Relaxed structures from a DFT study of a free-standing 0.73 nm thick (111) film of Mo (Im-3m); 8 atomic layers, with 5.8 Cl atoms/nm² adsorbed in an ordered layer on the top face

They can include metastable forms, forms that only their symmetry keeps from distorting, and reference structures, such as a clean host or a free molecule. Many lattices were held, and may come from another functional.

A film (1 Cl and 8 Mo atoms), relaxed in PBEsol:
9
Lattice="4.4605 0 0 2.2303 3.8629 0 0 0 21.4" pbc="T T F"
Mo 2.243 1.296 7.773
Mo 0.012 0.009 8.529
Mo 4.473 2.585 9.233
Mo 2.242 1.298 10.224
Mo 0.01 0.011 11.086
Mo 4.47 2.588 12.049
Mo 2.24 1.3 12.887
Mo 0.012 0.01 13.71
Cl 2.276 3.838 15.938

A film (1 Cl and 8 Mo atoms), relaxed in PBEsol:
9
Lattice="4.4605 0 0 2.2303 3.8629 0 0 0 21.4" pbc="T T F"
Mo 2.346 1.416 7.798
Mo 0.115 0.123 8.545
Mo 4.576 2.701 9.303
Mo 2.346 1.405 10.226
Mo 0.116 0.122 11.21
Mo 4.577 2.698 12.048
Mo 2.347 1.419 12.918
Mo 0.116 0.102 13.701
Cl 2.367 1.985 15.277

A film (1 Cl and 8 Mo atoms), relaxed in PBEsol:
9
Lattice="4.4605 0 0 2.2303 3.8629 0 0 0 21.4" pbc="T T F"
Mo 2.05 1.407 7.673
Mo 4.279 0.12 8.424
Mo 4.281 2.695 9.186
Mo 2.058 1.403 10.1
Mo 4.283 0.118 11.093
Mo 4.285 2.692 11.924
Mo 2.047 1.409 12.786
Mo 4.305 0.105 13.587
Cl 1.542 1.699 15.125

A film (1 Cl and 8 Mo atoms), relaxed in PBEsol:
9
Lattice="4.4605 0 0 2.2303 3.8629 0 0 0 21.4" pbc="T T F"
Mo 2.26 1.312 7.755
Mo 0.034 0.028 8.502
Mo 4.493 2.602 9.261
Mo 2.27 1.318 10.183
Mo 0.034 0.028 11.169
Mo 4.494 2.604 12.007
Mo 2.254 1.313 12.876
Mo 0.053 0.038 13.66
Cl 1.716 1.119 15.234

A film (1 Cl and 8 Mo atoms), relaxed in r2SCAN:
9
Lattice="4.4605 0 0 2.2303 3.8629 0 0 0 21.4" pbc="T T F"
Mo 2.191 1.356 7.67
Mo 4.421 0.068 8.433
Mo 4.419 2.642 9.235
Mo 2.195 1.359 10.129
Mo 4.42 0.068 11.158
Mo 4.419 2.642 11.991
Mo 2.181 1.35 12.883
Mo 4.44 0.079 13.677
Cl 1.753 1.103 15.29

A film (1 Cl and 8 Mo atoms), relaxed in PBEsol:
9
Lattice="4.4605 0 0 2.2303 3.8629 0 0 0 21.4" pbc="T T F"
Mo 2.379 1.372 7.662
Mo 0.15 0.085 8.413
Mo 4.608 2.659 9.176
Mo 2.37 1.367 10.09
Mo 0.144 0.081 11.084
Mo 4.602 2.655 11.915
Mo 2.381 1.373 12.777
Mo 0.121 0.068 13.578
Cl 2.894 1.669 15.117

A film (1 Cl and 8 Mo atoms), relaxed in r2SCAN:
9
Lattice="4.4605 0 0 2.2303 3.8629 0 0 0 21.4" pbc="T T F"
Mo 2.383 1.374 7.597
Mo 0.155 0.088 8.361
Mo 4.616 2.664 9.165
Mo 2.381 1.373 10.056
Mo 0.156 0.088 11.091
Mo 4.617 2.664 11.921
Mo 2.394 1.381 12.805
Mo 0.137 0.077 13.612
Cl 2.809 1.62 15.202
